Relaxed structures: 4H SiC(10-10) on Fd-3m ZnGa2O4(111)

2 cells of SiC(10-10) on 2 of ZnGa2O4(111), with [1-210] along [1-10]; the film is strained by +1.3% and −4.3% in the plane and +0.9% along its normal. The learned potential PET-MAD placed the film on the substrate, for up to three pairs of terminations. DFT then relaxed up to 6 Å on each side of the interface, with the rest of the substrate held and the rest of the film rigid, and the same atoms of each slab alone.

The strained slab of 4H SiC(10-10) alone (56 C and 56 Si atoms), relaxed in r2SCAN+rVV10:
112
Lattice="-2.9424 5.0964 0 -8.8272 -5.0964 0 0 0 32" pbc="T T F"
C -2.882 0.037 7.123
C -4.353 2.586 7.123
Si -1.404 0.891 7.215
Si -2.875 3.439 7.215
C -8.725 -5.035 7.821
C -10.196 -2.487 7.821
Si -2.838 -1.636 7.801
Si -4.309 0.912 7.801
C -4.424 -2.552 7.979
C -5.895 -0.003 7.979
Si -7.135 -4.117 8.1
Si -8.606 -1.569 8.1
Si -5.666 -1.57 8.803
Si -7.137 0.978 8.803
C -7.323 -2.527 8.903
C -8.794 0.021 8.903
C -2.231 -1.286 9.679
Si -0.613 -0.352 9.713
C -3.703 1.262 9.679
Si -2.085 2.196 9.713
C -5.161 -1.279 10.637
Si -3.524 -0.334 10.597
C -6.631 1.27 10.637
C -0.738 1.275 10.598
Si -4.995 2.215 10.597
C -2.209 3.823 10.598
Si -7.931 -2.878 10.678
Si -9.402 -0.33 10.678
Si -4.968 -2.867 11.538
Si -6.44 -0.318 11.538
C -6.631 -3.826 11.566
C -8.102 -1.278 11.566
C -2.959 -0.007 12.377
Si -1.314 0.942 12.392
C -4.43 2.541 12.377
Si -2.785 3.49 12.392
Si -7.199 -4.155 13.326
C -4.425 -2.552 13.313
Si -8.67 -1.607 13.326
Si -2.786 -1.607 13.301
C -5.896 -0.004 13.313
C -0.011 -0.004 13.314
Si -4.257 0.942 13.301
C -1.482 2.544 13.314
C -7.372 -2.555 14.249
Si -5.727 -1.605 14.236
C -8.844 -0.007 14.249
Si -7.199 0.943 14.236
C -2.223 -1.281 15.064
Si -0.578 -0.332 15.078
C -3.694 1.267 15.064
Si -2.049 2.216 15.078
Si -7.935 -2.881 16.013
C -5.16 -1.278 16
Si -9.406 -0.333 16.013
Si -3.521 -0.333 15.987
C -6.631 1.27 16
C -0.746 1.27 16.001
Si -4.992 2.216 15.987
C -2.217 3.818 16.001
C -6.637 -3.829 16.936
Si -4.992 -2.879 16.922
C -8.108 -1.281 16.936
Si -6.463 -0.331 16.922
C -2.959 -0.007 17.751
Si -1.314 0.942 17.765
C -4.43 2.541 17.751
Si -2.785 3.49 17.765
Si -7.199 -4.155 18.7
C -4.425 -2.552 18.687
Si -8.67 -1.607 18.7
Si -2.786 -1.607 18.674
C -5.896 -0.004 18.687
C -0.011 -0.004 18.688
Si -4.257 0.942 18.674
C -1.482 2.544 18.688
C -7.372 -2.555 19.623
Si -5.727 -1.605 19.609
C -8.844 -0.007 19.623
Si -7.199 0.943 19.609
C -2.214 -1.278 20.434
C -3.685 1.271 20.434
Si -0.553 -0.32 20.457
Si -2.024 2.229 20.457
Si -3.509 -0.327 21.327
Si -4.981 2.222 21.327
Si -7.934 -2.881 21.406
C -5.143 -1.27 21.397
Si -9.405 -0.333 21.406
C -6.614 1.279 21.397
C -0.743 1.27 21.357
C -2.214 3.818 21.357
C -6.634 -3.829 22.315
Si -5.033 -2.905 22.261
C -8.105 -1.281 22.315
Si -6.504 -0.357 22.261
C -2.933 0.006 23.1
C -4.404 2.554 23.1
Si -1.261 0.972 23.194
Si -2.732 3.52 23.194
Si -4.223 0.958 23.93
Si -5.695 3.507 23.93
C -8.817 -5.089 23.976
C -10.288 -2.541 23.976
Si -7.267 -4.192 24.22
C -4.337 -2.503 24.169
Si -8.738 -1.644 24.22
C -5.808 0.045 24.169
Si -5.837 -1.671 24.774
Si -7.308 0.877 24.774
C -7.311 -2.519 24.886
C -8.783 0.03 24.886
